Relaxed structures from a DFT study of Bi on Ga's site in GaAlAs2 (P-4m2)

They can include metastable forms and reference structures, such as a clean host or a free molecule. Learned potentials proposed many of the starting structures, and made any amorphous part.

A periodic cell (Al24As48BiGa23, charge +1, atomic moments summing to 0.5 μB), relaxed in r2SCAN:
96
Lattice="8.0284 0 -11.3381 4.0142 12.0426 -5.6691 8.0284 4.0142 11.3381" pbc="T T T"
As 10.035 12.045 -12.757
As 14.041 12.04 -12.764
As 10.029 8.006 -12.739
Ga 12.046 8.032 -11.328
Ga 12.04 12.045 -11.334
As 12.047 6.023 -9.915
As 8.028 6.06 -9.903
As 8.052 10.034 -9.94
As 12.049 10.041 -9.918
As 16.036 14.037 -9.941
As 8.033 2.256 -9.75
Al 10.045 6.033 -8.503
Al 10.044 10.039 -8.509
Al 14.056 10.04 -8.506
Al 14.047 14.046 -8.505
Al 10.093 2.04 -8.44
As 6.274 12.046 -7.251
As 6.016 4.045 -7.07
As 10.055 4.051 -7.058
As 6.029 8.032 -7.09
As 10.031 8.039 -7.097
As 14.048 8.036 -7.096
As 10.089 12.047 -7.099
As 14.061 12.044 -7.092
Ga 8.032 4.015 -5.659
Ga 12.062 4.029 -5.651
Ga 8.036 8.028 -5.669
Ga 12.037 8.053 -5.688
Ga 16.056 12.035 -5.672
Ga 12.073 12.051 -5.658
Ga 8.132 12.048 -5.64
As 4.04 2.015 -4.274
As 12.021 6.053 -4.266
As 8.028 2.007 -4.248
As 4.014 5.989 -4.234
As 8.03 6.026 -4.248
As 8.036 10.033 -4.247
As 12.047 10.042 -4.249
As 16.054 10.037 -4.247
As 16.051 14.043 -4.249
As 12.044 14.056 -4.243
As 4.018 9.79 -4.084
Al 14.029 6.084 -2.886
Al 6.027 2.016 -2.833
Al 6.029 6.021 -2.832
Al 10.03 6.033 -2.831
Al 6.078 10.004 -2.777
Al 10.046 10.039 -2.834
Al 14.047 10.046 -2.838
Al 18.057 10.037 -2.839
Al 18.011 14.028 -2.784
Al 14.043 14.053 -2.832
As 13.804 4.017 -1.587
As 2.009 4.019 -1.421
As 6.009 4.019 -1.421
As 9.989 4.016 -1.432
As 6.042 8.002 -1.385
As 10.034 8.035 -1.42
As 14.043 8.042 -1.419
As 10.036 12.044 -1.427
As 14.044 12.047 -1.424
Ga 4.013 4.022 0.003
Ga 8.003 4.016 0.006
Ga 11.949 4.014 0.025
Bi 16.055 4.017 0
Ga 8.047 8.018 0.027
Ga 12.033 8.036 -0.001
Ga 16.054 8.12 -0.027
Ga 8.026 12.033 -0.017
Ga 12.038 12.035 -0.006
Ga 16.048 12.049 -0.006
As 4.019 2.017 1.426
As 8.025 6.013 1.434
As 12.036 6.028 1.423
As 8.029 10.039 1.418
As 12.039 10.036 1.422
As 12.044 14.052 1.409
Al 6.029 2.01 2.839
Al 6.02 6.024 2.841
Al 10.028 6.022 2.84
Al 10.031 10.032 2.829
Al 14.043 10.041 2.83
Al 10.017 13.996 2.779
Al 14.071 14.003 2.778
Al 13.997 6.049 2.888
As 6.024 4.017 4.249
As 10.035 4.016 4.246
As 10.03 8.031 4.244
As 10.034 12.037 4.247
Ga 12.044 11.955 5.639
Ga 8.029 4.02 5.659
Ga 12.034 4.014 5.662
Ga 8.022 8.039 5.661
Ga 12.035 8.031 5.661
As 8.028 6.027 7.083
Al 10.06 6.076 8.446

A periodic cell (Al12As24BiGa11, charge +2), relaxed in HSE06:
48
Lattice="-4.0142 -8.0284 -5.6691 4.0142 -8.0284 5.6691 -8.0284 4.0142 5.6691" pbc="T T T"
Al -6.08 -6.03 -2.786
As -2.022 -12.047 -1.421
As -6.018 -8.03 -1.41
As -2.005 -8.028 -1.406
As -5.996 -4.005 -1.427
As -2.015 -4.012 -1.42
Ga -4.011 -8.02 0.01
Ga -4.01 -4.032 0.015
Ga -7.95 -4.012 0.052
As -4.001 -10.034 1.408
As -0.017 -10.024 1.415
As -8.016 -6.029 1.417
As -4.013 -6.026 1.425
As -0.018 -6.035 1.413
As -8.015 -1.995 1.418
As -4.018 -2.018 1.415
As 0.006 -13.893 1.531
As 0.003 -2.17 1.54
Al -6.02 -9.966 2.779
Al -2.014 -10.032 2.836
Al -6.012 -6.012 2.834
Al -2.016 -6.016 2.833
Al -6.016 -2.013 2.838
Al -9.961 -6.01 2.881
Al -9.962 -2.019 2.88
Al -2.075 -2.005 2.884
As -5.841 -12.04 4.121
As 1.827 -8.032 4.113
As -6.02 -8.02 4.24
As -2.034 -8.025 4.229
As -6.024 -4.014 4.238
As -2.009 -4.024 4.249
As -6.009 -0.005 4.243
Ga -8.027 -7.96 5.622
Ga -8.021 -0.067 5.625
Ga -4.022 -8.028 5.664
Ga -0.085 -8.04 5.705
Ga -8.013 -4.015 5.662
Ga -4.025 -4.014 5.652
Ga -0.015 -4.003 5.668
Ga -4.013 -0.001 5.67
As -4.013 -6.016 7.068
As 0.01 -6.019 7.071
As -4.014 -2.014 7.072
Al -6.02 -6.087 8.443
Al -6.022 -1.943 8.442
Al -2.008 -6.085 8.45
Bi -4.016 -4.021 11.325

A periodic cell (Al12As24BiGa11, charge +1, net moment 1 μB), relaxed in HSE06:
48
Lattice="-4.0142 -8.0284 -5.6691 4.0142 -8.0284 5.6691 -8.0284 4.0142 5.6691" pbc="T T T"
Al -6.072 -6.003 -2.787
As -2.011 -12.062 -1.413
As -6.015 -8.025 -1.425
As -1.993 -8.019 -1.433
As -5.992 -3.992 -1.409
As -1.992 -3.986 -1.402
Ga -8.02 -8.032 -0.003
Ga -3.995 -8.01 -0.018
Bi -12.022 -4.011 -0.002
Ga -7.957 -4.002 0.038
Ga -3.995 -4.02 0.014
As -3.992 -10.017 1.382
As -0.015 -10.017 1.401
As -8.022 -6.026 1.414
As -4.012 -6.023 1.417
As -0.015 -6.031 1.4
As -8.026 -1.99 1.423
As -4.016 -2.009 1.417
As 0.002 -13.821 1.577
As 0.001 -2.216 1.578
Al -5.997 -9.981 2.769
Al -2.012 -10.032 2.826
Al -6.016 -6.019 2.828
Al -2.012 -6.019 2.828
Al -6.018 -2.009 2.834
Al -9.977 -6.033 2.881
Al -9.978 -1.979 2.886
Al -2.062 -2.023 2.884
As -5.782 -12.043 4.068
As 1.812 -8.032 4.088
As -6.03 -8.027 4.235
As -2.042 -8.028 4.227
As -6.022 -4.016 4.233
As -6.008 -0.002 4.241
As -2.025 -4.034 4.26
Ga -8.034 -7.966 5.639
Ga -8.013 -0.046 5.646
Ga -4.03 -8.029 5.655
Ga -0.065 -8.043 5.67
Ga -8.015 -4.009 5.66
Ga -4.029 -4.024 5.668
Ga -0.013 -4.008 5.664
As -4.016 -6.03 7.077
As 0.019 -6.034 7.056
As -4.012 -2.013 7.077
Al -6.032 -6.07 8.447
Al -1.988 -6.077 8.444
Al -6.033 -1.96 8.446

A periodic cell (Al12As24BiGa11), relaxed in HSE06:
48
Lattice="-4.0142 -8.0284 -5.6691 4.0142 -8.0284 5.6691 -8.0284 4.0142 5.6691" pbc="T T T"
Al -1.969 -10.073 -2.77
Al -6.059 -5.982 -2.772
Al -1.964 -5.96 -2.77
As -1.993 -12.077 -1.385
As -6.009 -8.02 -1.418
As -1.973 -8.012 -1.447
As -5.977 -3.985 -1.376
As -1.966 -3.973 -1.368
Ga -4.019 -12.042 0.015
Ga -0.002 -12.003 0.005
Ga -8.012 -8.029 0.01
Ga -3.97 -7.998 -0.032
Bi -11.955 -4.023 0.032
Ga -7.959 -3.993 0.033
Ga -3.974 -4.013 0.032
As -3.973 -9.993 1.371
As -0.001 -10.023 1.407
As -8.031 -6.019 1.429
As -4.003 -6.023 1.43
As -0.004 -6.041 1.414
As -8.032 -1.986 1.439
As -4.011 -2.006 1.438
As -0.003 -13.788 1.62
As -0.014 -2.275 1.641
Al -5.968 -9.984 2.769
Al -2 -10.038 2.834
Al -6.017 -6.019 2.839
Al -2.001 -6.02 2.846
Al -6.018 -2.002 2.849
Al -2.055 -2.041 2.912
As -5.7 -12.038 4.001
As 1.851 -8.04 4.108
As -6.029 -8.03 4.245
As -2.029 -8.035 4.241
As -6.015 -4.015 4.249
As -2.037 -4.043 4.298
As -6.007 0.005 4.258
Ga -0.022 -8.051 5.66
Ga -4.023 -8.031 5.659
Ga -8.012 -4.014 5.677
Ga -4.029 -4.034 5.707
Ga -8.003 -0.04 5.69
As 0.038 -6.055 7.058
As -4.012 -6.047 7.102
As -4.005 -2.007 7.098
Al -1.961 -6.069 8.448
Al -6.03 -6.06 8.472
Al -6.03 -1.982 8.475

A periodic cell (Al12As24BiGa11, charge -1, net moment 1 μB), relaxed in HSE06:
48
Lattice="-4.0142 -8.0284 -5.6691 4.0142 -8.0284 5.6691 -8.0284 4.0142 5.6691" pbc="T T T"
Al -2.015 -10.064 -2.817
Al -6.104 -5.973 -2.791
Al -2.01 -5.968 -2.814
As -1.996 -8.013 -1.474
As -2.011 -12.079 -1.426
As -6.021 -8.016 -1.435
As -5.992 -3.983 -1.385
As -1.979 -3.98 -1.4
Ga -0.03 -11.999 -0.03
Ga -3.975 -8 -0.042
Ga -0.01 -8.033 -0.003
Ga -0.005 -4.076 -0.006
Ga -7.997 -3.989 0.001
Ga -3.979 -4.008 0.006
Bi -11.506 -4.038 0.356
As -3.983 -9.994 1.359
As 0.009 -10.026 1.386
As 0.001 -6.051 1.407
As -8.056 -6.023 1.399
As -4.016 -6.016 1.414
As -8.063 -1.976 1.406
As -4.039 -1.996 1.405
As -0.053 -13.726 1.63
As -0.077 -2.381 1.681
Al -6 -9.979 2.727
Al -1.994 -10.04 2.811
Al -6.038 -6.02 2.814
Al -2.005 -6.026 2.83
Al -6.045 -2.002 2.816
Al 1.976 -10.005 2.854
Al 1.985 -6.078 2.856
Al -2.107 -2.046 2.902
As -5.671 -12.031 3.905
As -6.043 -8.032 4.22
As -1.998 -8.042 4.228
As 2.092 -8.048 4.248
As -6.033 -4.014 4.228
As -6.03 0.008 4.231
As -2.064 -4.048 4.293
Ga 0.077 -8.059 5.575
Ga -4.019 -8.024 5.628
Ga -4.051 -4.052 5.708
Ga -0.009 -4.019 5.666
Ga -4.019 -0.008 5.656
As 0.014 -6.079 7.016
As -4.061 -6.064 7.098
As -4.05 -2.01 7.077
Al -1.987 -6.07 8.403

A periodic cell (Al12As24BiGa11, charge -2), relaxed in HSE06:
48
Lattice="-4.0142 -8.0284 -5.6691 4.0142 -8.0284 5.6691 -8.0284 4.0142 5.6691" pbc="T T T"
Bi -4.469 -7.699 -4.958
Al -6.021 -6.176 -2.946
As -1.99 -7.98 -1.465
As -1.982 -12.091 -1.406
As -6.051 -8.067 -1.387
As -6.087 -4.117 -1.435
As -1.922 -3.958 -1.344
Ga -8.108 -4.01 -0.079
Ga -4.034 -4.011 -0.061
Ga -3.994 -8.029 -0.028
Ga -8.024 -8.056 0.058
As 0.013 -9.957 1.342
As -3.974 -10.035 1.371
As -8.043 -6.003 1.414
As -3.996 -6.009 1.384
As 0.017 -5.964 1.402
As -8.017 -2.016 1.381
As -4.004 -2.012 1.377
As 0.046 -2.203 1.6
As 0.051 -13.125 1.952
Al -5.961 -10.153 2.805
Al -1.972 -10.139 2.803
Al -6.008 -6.02 2.785
Al -2.001 -6.041 2.82
Al -6.001 -1.997 2.796
Al -2.017 -2.025 2.84
Al -9.979 -6.052 2.903
Al -9.947 -1.903 2.858
As -5.972 -8.062 4.136
As -6.115 -12.066 4.235
As -2.038 -8.093 4.176
As 1.946 -8.073 4.153
As -6.017 -4.011 4.209
As -2.048 -4.044 4.249
As -5.967 0.015 4.206
Ga -0.013 -8.053 5.58
Ga -4.014 -8.038 5.631
Ga -7.947 -7.946 5.563
Ga -4.036 -4.062 5.688
Ga -0.009 -4.036 5.659
Ga -8.018 -3.927 5.662
Ga -7.943 0.045 5.665
As -0.02 -6.076 7.015
As -4.003 -6.067 7.096
As -4.008 -2.056 7.107
Al -6.031 -6.06 8.461
Al -1.953 -5.959 8.487
Al -6.018 -2.042 8.491

A periodic cell (Al12As24BiGa11, charge -4), relaxed in HSE06:
48
Lattice="-4.0142 -8.0284 -5.6691 4.0142 -8.0284 5.6691 -8.0284 4.0142 5.6691" pbc="T T T"
Bi -4.055 -7.334 -4.643
Al -2.188 -6.11 -2.984
Al -5.902 -6.118 -2.942
Al -2.065 -10.067 -2.811
As -2.034 -12.123 -1.494
As -6.052 -8.054 -1.389
As -1.999 -8.02 -1.441
As -6.084 -4.099 -1.374
As -1.929 -4.113 -1.431
Ga -3.981 -4.025 -0.055
Ga -3.995 -8.066 -0.017
Ga -0.026 -7.817 -0.037
Ga -8.12 -4.02 -0.03
As -0.007 -9.81 1.247
As -3.985 -10.081 1.398
As -8.084 -6.033 1.438
As -4.005 -6.035 1.402
As 0.037 -5.92 1.427
As 0.004 -2.071 1.433
As -8.086 -2.022 1.416
As -3.992 -2.022 1.392
As -0.026 -12.637 1.986
Al -5.985 -10.185 2.83
Al -1.92 -10.173 2.772
Al 1.891 -10.138 2.786
Al -1.99 -6.067 2.822
Al -6.033 -6.027 2.79
Al -6.021 -1.997 2.773
Al -1.969 -2.031 2.832
Al 1.991 -6.213 2.89
As -5.982 -8.069 4.14
As -6.116 -12.118 4.25
As 2.112 -8.216 4.218
As -1.992 -8.119 4.188
As -6.027 -4.001 4.198
As -5.989 -0.016 4.219
As -2.028 -4.06 4.256
Ga 0.105 -8.088 5.536
Ga -8.031 -7.806 5.462
Ga -3.997 -8.07 5.638
Ga -4.039 -4.082 5.684
Ga 0.022 -4.084 5.676
Ga -4.011 -0.059 5.73
Ga -8.004 0.04 5.667
As 0.048 -6.122 7.034
As -4.033 -6.096 7.096
As -4.035 -2.093 7.128
Al -1.94 -6.011 8.47

A periodic cell (Al12As24BiGa11, charge -3, net moment 1 μB), relaxed in HSE06:
48
Lattice="-4.0142 -8.0284 -5.6691 4.0142 -8.0284 5.6691 -8.0284 4.0142 5.6691" pbc="T T T"
Bi -4.103 -7.494 -4.664
Al -2.097 -6.028 -2.958
Al -5.962 -6.124 -2.946
Al -2.029 -10.087 -2.798
As -2.011 -12.118 -1.458
As -2.027 -8.008 -1.478
As -6.05 -8.061 -1.401
As -6.095 -4.098 -1.39
As -1.935 -4.052 -1.411
Ga -4.002 -4.018 -0.056
Ga -4.003 -8.052 -0.02
Ga -0.034 -7.887 -0.043
Ga -8.123 -4.013 -0.043
As 0.009 -9.88 1.297
As -3.979 -10.064 1.387
As -8.075 -6.025 1.426
As -4.004 -6.025 1.393
As 0.027 -5.96 1.405
As -8.06 -2.014 1.393
As -3.998 -2.013 1.383
As 0.005 -2.177 1.513
As -0.018 -12.777 2.01
Al -5.979 -10.167 2.808
Al -1.944 -10.153 2.791
Al 1.95 -10.078 2.811
Al -1.992 -6.057 2.813
Al -6.027 -6.021 2.78
Al -6.017 -1.997 2.779
Al -2.003 -2.05 2.846
Al 1.998 -6.157 2.86
As -5.971 -8.063 4.13
As -6.118 -12.089 4.241
As -1.993 -8.1 4.183
As 2.112 -8.133 4.24
As -6.032 -4.006 4.198
As -5.988 -0.002 4.208
As -2.038 -4.065 4.262
Ga 0.081 -8.069 5.548
Ga -7.99 -7.875 5.497
Ga -3.995 -8.052 5.626
Ga -7.992 0.018 5.65
Ga -4.044 -4.069 5.683
Ga 0.013 -4.065 5.669
Ga -4.016 -0.039 5.713
As 0.016 -6.102 7.028
As -4.027 -6.082 7.088
As -4.027 -2.065 7.108
Al -1.958 -5.989 8.471

A periodic cell (Al12As24BiGa11, charge +2), relaxed in DD-RSH-CAM:
48
Lattice="-4.0142 -8.0284 -5.6691 4.0142 -8.0284 5.6691 -8.0284 4.0142 5.6691" pbc="T T T"
Al -6.082 -6.032 -2.788
As -2.022 -12.046 -1.426
As -6.015 -8.03 -1.414
As -2.007 -8.028 -1.411
As -6 -4.006 -1.435
As -2.014 -4.013 -1.426
Ga -4.011 -8.023 0.013
Ga -4.011 -4.031 0.012
Ga -7.952 -4.014 0.054
As -4.003 -10.037 1.419
As -0.017 -10.024 1.419
As -8.016 -6.032 1.425
As -4.013 -6.024 1.427
As -0.017 -6.035 1.422
As -8.016 -1.993 1.419
As -4.019 -2.021 1.422
As 0.005 -13.904 1.535
As 0.002 -2.16 1.539
Al -6.023 -9.968 2.783
Al -2.012 -10.031 2.836
Al -6.01 -6.012 2.834
Al -2.017 -6.017 2.833
Al -6.018 -2.013 2.838
Al -9.964 -6.009 2.88
Al -9.962 -2.021 2.877
Al -2.073 -2.002 2.882
As -5.844 -12.039 4.12
As 1.832 -8.031 4.111
As -6.021 -8.019 4.235
As -2.029 -8.025 4.226
As -6.024 -4.014 4.232
As -2.009 -4.023 4.24
As -6.011 -0.005 4.237
Ga -8.027 -7.966 5.624
Ga -8.022 -0.066 5.626
Ga -4.022 -8.025 5.661
Ga -0.08 -8.041 5.707
Ga -8.013 -4.014 5.662
Ga -4.024 -4.015 5.651
Ga -0.016 -4.001 5.666
Ga -4.013 0 5.668
As -4.013 -6.017 7.076
As 0.009 -6.016 7.074
As -4.014 -2.014 7.075
Al -6.02 -6.086 8.446
Al -6.019 -1.944 8.445
Al -2.007 -6.084 8.453
Bi -4.015 -4.018 11.32

A periodic cell (Al12As24BiGa11, charge +1, net moment 1 μB), relaxed in DD-RSH-CAM:
48
Lattice="-4.0142 -8.0284 -5.6691 4.0142 -8.0284 5.6691 -8.0284 4.0142 5.6691" pbc="T T T"
Al -6.075 -6.005 -2.788
As -2.011 -12.061 -1.418
As -6.012 -8.025 -1.429
As -1.993 -8.019 -1.439
As -5.998 -3.993 -1.416
As -1.992 -3.987 -1.407
Ga -8.02 -8.03 -0.005
Ga -3.994 -8.012 -0.016
Ga -7.962 -4.004 0.041
Ga -3.998 -4.019 0.011
As -3.993 -10.019 1.391
As -0.014 -10.017 1.404
As -8.022 -6.029 1.421
As -4.012 -6.022 1.419
As -0.014 -6.031 1.409
As -8.027 -1.987 1.424
As -4.017 -2.011 1.424
As 0 -13.831 1.582
As -0.001 -2.209 1.579
Al -6.001 -9.981 2.771
Al -2.009 -10.032 2.827
Al -6.014 -6.019 2.828
Al -2.013 -6.019 2.828
Al -6.02 -2.01 2.834
Al -9.979 -6.031 2.88
Al -9.977 -1.98 2.884
Al -2.062 -2.02 2.884
As -5.786 -12.042 4.064
As 1.821 -8.031 4.087
As -6.031 -8.027 4.229
As -2.036 -8.028 4.222
As -6.02 -4.016 4.228
As -6.009 -0.002 4.235
As -2.027 -4.033 4.253
Ga -8.034 -7.972 5.64
Ga -8.013 -0.044 5.646
Bi -8.003 -12.037 5.665
Ga -4.029 -8.026 5.652
Ga -0.059 -8.045 5.672
Ga -8.014 -4.007 5.659
Ga -4.028 -4.026 5.669
Ga -0.014 -4.006 5.662
As -4.016 -6.032 7.085
As 0.018 -6.031 7.059
As -4.013 -2.012 7.079
Al -6.031 -6.069 8.449
Al -1.988 -6.076 8.445
Al -6.03 -1.961 8.448

A periodic cell (Al12As24BiGa11), relaxed in DD-RSH-CAM:
48
Lattice="-4.0142 -8.0284 -5.6691 4.0142 -8.0284 5.6691 -8.0284 4.0142 5.6691" pbc="T T T"
Al -1.972 -10.072 -2.771
Al -6.064 -5.985 -2.772
Al -1.964 -5.961 -2.772
As -1.972 -8.012 -1.454
As -1.994 -12.076 -1.39
As -6.007 -8.02 -1.422
As -5.983 -3.986 -1.381
As -1.966 -3.974 -1.373
Ga -4.021 -12.038 0.014
Ga -0.002 -12.009 0.005
Ga -8.012 -8.027 0.007
Ga -3.967 -7.999 -0.031
Bi -11.945 -4.022 0.032
Ga -7.964 -3.995 0.037
Ga -3.976 -4.012 0.03
As -3.973 -9.993 1.38
As 0 -10.024 1.41
As -8.032 -6.022 1.437
As -4.004 -6.022 1.433
As -0.003 -6.041 1.422
As -8.033 -1.982 1.441
As -4.013 -2.009 1.445
As -0.007 -13.797 1.625
As -0.018 -2.269 1.644
Al -5.972 -9.982 2.768
Al -1.998 -10.039 2.835
Al -6.015 -6.018 2.838
Al -2.003 -6.019 2.847
Al -6.021 -2.003 2.849
Al -2.057 -2.038 2.912
As -5.701 -12.036 3.993
As 1.865 -8.038 4.109
As -6.031 -8.029 4.239
As -2.022 -8.035 4.236
As -6.011 -4.014 4.244
As -2.039 -4.041 4.293
As -6.008 0.005 4.252
Ga -0.015 -8.054 5.662
Ga -4.021 -8.028 5.655
Ga -8.011 -4.013 5.676
Ga -4.029 -4.037 5.711
Ga -8.003 -0.038 5.689
As -4.013 -6.051 7.11
As 0.036 -6.052 7.06
As -4.007 -2.005 7.099
Al -1.962 -6.069 8.448
Al -6.03 -6.06 8.474
Al -6.027 -1.981 8.477

A periodic cell (Al12As24BiGa11, charge -1, net moment 1 μB), relaxed in DD-RSH-CAM:
48
Lattice="-4.0142 -8.0284 -5.6691 4.0142 -8.0284 5.6691 -8.0284 4.0142 5.6691" pbc="T T T"
Al -2.016 -10.064 -2.818
Al -6.111 -5.973 -2.784
Al -2.011 -5.967 -2.817
As -1.995 -8.012 -1.485
As -2.007 -12.075 -1.425
As -6.026 -8.02 -1.441
As -5.993 -3.981 -1.386
As -1.982 -3.982 -1.402
Ga -0.023 -11.995 -0.029
Ga -3.976 -7.998 -0.049
Ga -0.009 -8.035 -0.008
Ga -0.004 -4.079 -0.006
Ga -8.004 -3.991 0.002
Ga -3.98 -4.012 0.013
Bi -11.493 -4.042 0.359
As -3.98 -9.99 1.359
As 0.005 -10.021 1.4
As 0.004 -6.058 1.415
As -8.058 -6.023 1.406
As -4.018 -6.023 1.422
As -8.064 -1.98 1.413
As -4.041 -1.994 1.41
As -0.061 -13.724 1.637
As -0.083 -2.383 1.687
Al -5.998 -9.976 2.721
Al -2 -10.04 2.814
Al -6.04 -6.019 2.814
Al -2.004 -6.02 2.827
Al -6.047 -1.999 2.816
Al 1.982 -10.011 2.85
Al 1.989 -6.073 2.859
Al -2.114 -2.05 2.907
As -5.67 -12.032 3.889
As 2.104 -8.051 4.244
As -6.038 -8.033 4.211
As -1.993 -8.036 4.218
As -6.032 -4.012 4.22
As -6.031 0.011 4.224
As -2.063 -4.05 4.295
Ga 0.08 -8.058 5.576
Ga -4.015 -8.03 5.626
Ga -4.054 -4.046 5.71
Ga -0.007 -4.018 5.669
Ga -4.022 -0.004 5.656
As 0.014 -6.078 7.023
As -4.06 -6.066 7.093
As -4.05 -2.003 7.083
Al -1.991 -6.074 8.397

A periodic cell (Al12As24BiGa11, charge -2), relaxed in DD-RSH-CAM:
48
Lattice="-4.0142 -8.0284 -5.6691 4.0142 -8.0284 5.6691 -8.0284 4.0142 5.6691" pbc="T T T"
Bi -4.466 -7.694 -4.958
Al -6.021 -6.171 -2.937
As -1.994 -7.986 -1.47
As -1.978 -12.093 -1.408
As -6.047 -8.072 -1.396
As -6.096 -4.108 -1.442
As -1.926 -3.957 -1.347
Ga -8.116 -4.011 -0.073
Ga -4.04 -4.014 -0.059
Ga -3.996 -8.029 -0.025
Ga -8.023 -8.054 0.054
As -3.977 -10.039 1.376
As 0.015 -9.952 1.351
As -8.043 -6.006 1.42
As -3.998 -6.01 1.391
As 0.022 -5.967 1.409
As -8.019 -2.018 1.392
As -4.001 -2.014 1.381
As 0.046 -2.205 1.604
As 0.048 -13.115 1.965
Al -5.963 -10.15 2.805
Al -1.974 -10.136 2.798
Al -6.009 -6.017 2.785
Al -1.998 -6.039 2.814
Al -5.998 -1.999 2.793
Al -2.019 -2.033 2.842
Al -9.977 -6.054 2.904
Al -9.949 -1.907 2.863
As -5.968 -8.059 4.131
As 1.94 -8.075 4.139
As -6.127 -12.069 4.233
As -2.029 -8.088 4.164
As -2.045 -4.051 4.248
As -6.019 -4.009 4.205
As -5.966 0.012 4.198
Ga -0.012 -8.05 5.587
Ga -4.005 -8.045 5.628
Ga -7.944 -7.941 5.564
Ga -4.037 -4.056 5.688
Ga -0.006 -4.036 5.659
Ga -8.021 -3.925 5.66
Ga -7.941 0.042 5.662
As -0.016 -6.071 7.026
As -4.002 -6.069 7.088
As -4.008 -2.049 7.11
Al -6.026 -6.065 8.454
Al -1.958 -5.964 8.482
Al -6.015 -2.038 8.49

A periodic cell (Al12As24BiGa11, charge -4), relaxed in DD-RSH-CAM:
48
Lattice="-4.0142 -8.0284 -5.6691 4.0142 -8.0284 5.6691 -8.0284 4.0142 5.6691" pbc="T T T"
Bi -4.058 -7.322 -4.669
Al -2.186 -6.108 -2.983
Al -5.91 -6.113 -2.94
Al -2.065 -10.069 -2.813
As -2.037 -12.127 -1.5
As -2.004 -8.023 -1.45
As -6.047 -8.053 -1.399
As -6.092 -4.098 -1.376
As -1.927 -4.114 -1.434
Ga -3.983 -4.026 -0.055
Ga -3.995 -8.066 -0.012
Ga -0.028 -7.816 -0.04
Ga -8.133 -4.019 -0.027
As -0.007 -9.815 1.253
As -3.987 -10.082 1.406
As -8.084 -6.033 1.442
As -4.004 -6.035 1.409
As 0.04 -5.919 1.435
As 0.004 -2.056 1.429
As -8.085 -2.021 1.423
As -3.992 -2.022 1.396
As -0.03 -12.636 2.002
Al -5.988 -10.187 2.832
Al -1.922 -10.174 2.773
Al 1.893 -10.14 2.788
Al -1.988 -6.068 2.823
Al -6.033 -6.027 2.79
Al -6.021 -1.997 2.773
Al -1.969 -2.031 2.83
Al 1.995 -6.217 2.893
As -5.978 -8.071 4.135
As 2.131 -8.22 4.22
As -1.985 -8.12 4.182
As -6.028 -4.001 4.193
As -5.984 -0.015 4.212
As -6.136 -12.12 4.252
As -2.027 -4.059 4.251
Ga 0.113 -8.089 5.536
Ga -8.03 -7.818 5.462
Ga -3.992 -8.07 5.638
Ga -4.04 -4.082 5.684
Ga 0.022 -4.084 5.678
Ga -4.007 -0.056 5.728
Ga -7.996 0.044 5.666
As 0.045 -6.123 7.039
As -4.034 -6.097 7.101
As -4.035 -2.091 7.13
Al -1.943 -6.011 8.47

A periodic cell (Al12As24BiGa11, charge -3, net moment 1 μB), relaxed in DD-RSH-CAM:
48
Lattice="-4.0142 -8.0284 -5.6691 4.0142 -8.0284 5.6691 -8.0284 4.0142 5.6691" pbc="T T T"
Bi -4.105 -7.484 -4.683
Al -2.098 -6.03 -2.958
Al -5.965 -6.122 -2.943
Al -2.03 -10.088 -2.798
As -2.012 -12.121 -1.463
As -2.03 -8.011 -1.485
As -6.046 -8.061 -1.409
As -6.102 -4.098 -1.392
As -1.935 -4.054 -1.416
Ga -4.005 -4.019 -0.056
Ga -4.003 -8.053 -0.017
Ga -0.035 -7.885 -0.044
Ga -8.133 -4.013 -0.04
As 0.009 -9.883 1.304
As -3.981 -10.065 1.395
As -8.076 -6.025 1.431
As -4.003 -6.025 1.399
As 0.03 -5.958 1.413
As -8.06 -2.013 1.4
As -3.998 -2.014 1.388
As 0.005 -2.163 1.508
As -0.022 -12.774 2.02
Al -5.982 -10.169 2.81
Al -1.944 -10.154 2.792
Al 1.952 -10.08 2.812
Al -1.99 -6.057 2.814
Al -6.027 -6.021 2.78
Al -6.016 -1.997 2.778
Al -2.003 -2.05 2.845
Al 2.002 -6.16 2.862
As -5.967 -8.065 4.123
As -6.137 -12.089 4.245
As -1.986 -8.101 4.177
As 2.127 -8.137 4.241
As -6.032 -4.006 4.193
As -5.984 -0.001 4.2
As -2.037 -4.065 4.257
Ga 0.087 -8.069 5.549
Ga -7.988 -7.88 5.493
Ga -3.991 -8.053 5.626
Ga -7.987 0.021 5.648
Ga -4.045 -4.069 5.683
Ga 0.014 -4.066 5.672
Ga -4.014 -0.038 5.712
As 0.014 -6.103 7.036
As -4.027 -6.082 7.092
As -4.026 -2.063 7.111
Al -1.962 -5.988 8.472
